Relaxed surfaces of CsMgBi (P4/nmm)

Miller indices refer to the conventional cell with roughly a = 5.1 Å, c = 9.2 Å. A slab's termination, or an adsorbate's site, needn't be the most stable one. Unless it was free, the lattice is the bulk crystal's, which may come from another functional.

A (001) slab (6 Bi, 6 Cs and 6 Mg atoms), relaxed in r2SCAN+rVV10 with the first 6 atoms held:
18
Lattice="4.9984 0 0 0 4.9984 0 0 0 40.8397" pbc="T T F"
Cs 1.25 1.25 17.206
Bi 3.749 3.749 18.76
Mg 3.749 1.25 20.42
Mg 1.25 3.749 20.42
Bi 1.25 1.25 22.08
Cs 3.749 3.749 23.634
Cs 1.25 1.25 8.21
Bi 3.749 3.749 9.75
Mg 3.749 1.25 11.41
Mg 1.25 3.749 11.41
Bi 1.25 1.25 13.066
Cs 3.749 3.749 14.616
Cs 1.25 1.25 26.223
Bi 3.749 3.749 27.773
Mg 3.749 1.25 29.43
Mg 1.25 3.749 29.43
Bi 1.25 1.25 31.089
Cs 3.749 3.749 32.63

A (111) slab (10 Bi, 10 Cs and 10 Mg atoms), relaxed in r2SCAN+rVV10:
30
Lattice="7.0689 0 0 3.5344 9.684 0 0 0 31.6214" pbc="T T F"
Cs 3.534 1.069 8.069
Bi 3.534 9.424 8.323
Cs 7.069 3.611 9.479
Mg 5.052 7.415 9.557
Mg 9.086 7.415 9.557
Bi 3.534 4.982 10.242
Bi 7.069 8.05 11.525
Cs 3.534 9.639 12.287
Mg 5.285 5.833 12.551
Mg 8.853 5.833 12.551
Cs 3.534 2.202 12.871
Bi 7.069 3.674 13.539
Bi 3.534 6.73 14.828
Cs 7.069 8.143 15.348
Mg 1.771 4.524 15.811
Mg 5.298 4.524 15.811
Cs 7.069 0.905 16.274
Bi 3.534 2.318 16.793
Bi 7.069 5.374 18.082
Cs 3.534 6.846 18.75
Mg 1.784 3.215 19.07
Mg 5.285 3.215 19.07
Cs 7.069 9.093 19.334
Bi 7.069 0.999 20.096
Bi 3.534 4.066 21.38
Mg 2.017 1.633 22.064
Mg 5.052 1.633 22.064
Cs 7.069 5.437 22.142
Bi 7.069 9.308 23.299
Cs 3.534 7.979 23.552

A (101) slab (8 Bi, 8 Cs and 8 Mg atoms), relaxed in r2SCAN+rVV10:
24
Lattice="4.9984 0 0 0 10.3088 0 0 0 32.9353" pbc="T T F"
Cs 1.25 2.22 8.107
Mg 1.25 8.449 9.168
Bi 3.749 9.924 9.485
Bi 1.25 5.756 10.164
Mg 3.749 7.206 10.954
Cs 3.749 3.243 11.649
Cs 1.25 10.098 12.615
Mg 1.25 6.059 13.162
Bi 3.749 7.506 13.975
Bi 1.25 3.405 14.575
Mg 3.749 4.858 15.371
Cs 3.749 0.843 16.027
Cs 1.25 7.657 16.908
Mg 1.25 3.641 17.565
Bi 3.749 5.095 18.36
Bi 1.25 0.993 18.96
Mg 3.749 2.441 19.773
Cs 3.749 8.71 20.32
Cs 1.25 5.256 21.286
Mg 1.25 1.293 21.981
Bi 3.749 2.744 22.771
Bi 1.25 8.885 23.45
Mg 3.749 0.051 23.767
Cs 3.749 6.279 24.828

A (100) slab (6 Bi, 6 Cs and 6 Mg atoms), relaxed in r2SCAN+rVV10:
18
Lattice="4.9984 0 0 0 9.0159 0 0 0 28.8761" pbc="T T F"
Cs 1.25 6.092 7.86
Bi 1.25 1.907 8.233
Mg 3.749 0.577 8.536
Bi 3.749 7.467 10.57
Mg 1.25 0.193 10.67
Cs 3.749 3.462 10.86
Cs 1.25 5.88 13.089
Mg 3.749 0.046 13.168
Bi 1.25 1.692 13.277
Bi 3.749 7.324 15.599
Mg 1.25 8.97 15.708
Cs 3.749 3.136 15.788
Cs 1.25 5.554 18.016
Mg 3.749 8.823 18.206
Bi 1.25 1.549 18.306
Mg 1.25 8.439 20.34
Bi 3.749 7.109 20.643
Cs 3.749 2.923 21.016

A (112) slab (10 Bi, 10 Cs and 10 Mg atoms), relaxed in r2SCAN+rVV10:
30
Lattice="7.0689 0 0 0 11.4567 0 0 0 28.6904" pbc="T T F"
Cs 0 1.557 8.081
Bi 3.534 7.297 8.44
Cs 0 8.507 8.894
Bi 3.534 2.538 9.173
Mg 2.027 5.045 9.16
Mg 5.042 5.045 9.16
Cs 3.534 10.525 10.838
Bi 0 5.112 11.233
Mg 1.793 2.692 11.611
Mg 5.276 2.692 11.611
Bi 0 0.332 11.893
Cs 3.534 6.425 12.357
Cs 0 8.417 13.67
Bi 3.534 2.933 14.026
Mg 1.769 0.553 14.345
Mg 5.3 0.553 14.345
Bi 3.534 9.629 14.665
Cs 0 4.145 15.02
Cs 3.534 6.137 16.333
Bi 0 0.774 16.797
Mg 1.793 9.871 17.079
Mg 5.276 9.871 17.079
Bi 0 7.45 17.457
Cs 3.534 2.037 17.853
Mg 2.027 7.517 19.531
Mg 5.042 7.517 19.531
Bi 3.534 10.024 19.517
Cs 0 4.055 19.797
Bi 3.534 5.265 20.25
Cs 0 11.006 20.61

A (201) slab (10 Bi, 10 Cs and 10 Mg atoms), relaxed in r2SCAN+rVV10:
30
Lattice="4.9984 0 0 0 18.7118 0 0 0 27.7307" pbc="T T F"
Cs 3.749 5.671 7.949
Bi 1.25 16.071 8.478
Mg 3.749 16.962 9.394
Bi 3.749 9.334 9.568
Mg 1.25 8.043 9.672
Cs 1.25 1.322 9.788
Cs 3.749 13.261 9.87
Bi 1.25 5.418 10.911
Mg 1.25 16.482 11.424
Mg 3.749 7.088 11.589
Bi 3.749 18.15 12.068
Cs 1.25 10.259 12.526
Cs 3.749 3.261 12.893
Bi 1.25 14.16 13.29
Mg 3.749 15.715 13.775
Mg 1.25 6.345 13.956
Bi 3.749 7.899 14.441
Cs 1.25 0.087 14.837
Cs 3.749 11.8 15.205
Bi 1.25 3.909 15.662
Mg 1.25 14.971 16.142
Mg 3.749 5.577 16.307
Bi 3.749 16.642 16.819
Cs 3.749 2.025 17.943
Cs 1.25 8.798 17.861
Mg 3.749 14.016 18.059
Bi 1.25 12.725 18.163
Mg 1.25 5.098 18.336
Bi 3.749 5.988 19.253
Cs 1.25 16.388 19.782

A (223) slab (14 Bi, 14 Cs and 14 Mg atoms), relaxed in r2SCAN+rVV10 with the first 16 atoms held:
42
Lattice="7.0689 0 0 3.5344 20.9184 0 0 0 26.8841" pbc="T T F"
Cs 3.534 11.877 11.813
Mg 5.302 15.544 11.919
Mg 8.836 15.544 11.919
Cs 3.534 19.21 12.024
Bi 7.069 13.217 12.601
Bi 7.069 6.515 12.76
Cs 3.534 0.522 13.336
Mg 1.767 4.189 13.442
Mg 5.302 4.189 13.442
Cs 3.534 7.855 13.548
Bi 7.069 1.862 14.124
Bi 3.534 16.079 14.283
Cs 7.069 10.086 14.86
Mg 5.302 13.752 14.965
Mg 8.836 13.752 14.965
Cs 7.069 17.418 15.071
Bi 3.534 19.653 8.097
Cs 3.534 0.097 8.2
Cs 7.069 13.868 8.623
Mg 5.05 17.512 9.106
Mg 9.087 17.512 9.105
Bi 3.534 15.033 9.547
Bi 3.534 8.215 9.626
Cs 7.069 9.534 10.007
Cs 7.068 2.329 10.061
Mg 2.005 6.085 10.649
Mg 5.063 6.085 10.649
Bi 3.534 3.603 11.054
Bi 7.069 17.868 11.156
Bi 3.534 11.428 15.728
Bi 3.535 4.774 15.831
Mg 2.006 2.293 16.235
Mg 5.064 2.293 16.235
Cs 7.069 6.048 16.823
Cs 3.535 19.762 16.877
Bi 3.535 0.163 17.258
Bi 7.069 14.263 17.337
Mg 5.553 11.784 17.778
Mg 8.585 11.784 17.779
Cs 3.534 15.428 18.261
Cs 3.534 8.28 18.685
Bi 7.069 9.643 18.787

A (203) slab (12 Bi, 12 Cs and 12 Mg atoms), relaxed in r2SCAN+rVV10 with the first 16 atoms held:
36
Lattice="4.9984 0 0 0 23.4522 0 0 0 27.9095" pbc="T T F"
Cs 3.749 2.064 11.9
Mg 3.749 6.133 12.033
Mg 1.25 17.859 12.033
Cs 1.25 21.928 12.167
Bi 1.25 14.985 12.893
Bi 3.749 19.136 13.095
Cs 3.749 12.192 13.821
Mg 1.25 4.535 13.955
Mg 3.749 16.261 13.955
Cs 1.25 8.604 14.088
Bi 1.25 1.661 14.815
Bi 3.749 5.811 15.016
Cs 3.749 22.32 15.743
Mg 3.749 2.937 15.876
Mg 1.25 14.663 15.876
Cs 1.25 18.732 16.01
Cs 1.25 1.786 8.195
Mg 1.25 21.074 8.53
Bi 1.25 18.272 9.073
Bi 3.749 22.464 9.117
Cs 3.749 15.62 9.878
Cs 1.25 11.688 10.075
Mg 3.749 19.528 10.08
Mg 1.25 7.626 10.424
Bi 1.25 4.842 10.965
Bi 3.749 9.042 10.997
Bi 1.25 11.754 16.912
Bi 3.749 15.954 16.944
Mg 3.749 13.17 17.486
Mg 1.25 1.269 17.83
Cs 3.749 9.109 17.834
Cs 1.25 5.177 18.032
Bi 3.749 2.524 18.836
Bi 1.25 21.784 18.792
Mg 3.749 23.175 19.379
Cs 3.749 19.01 19.714
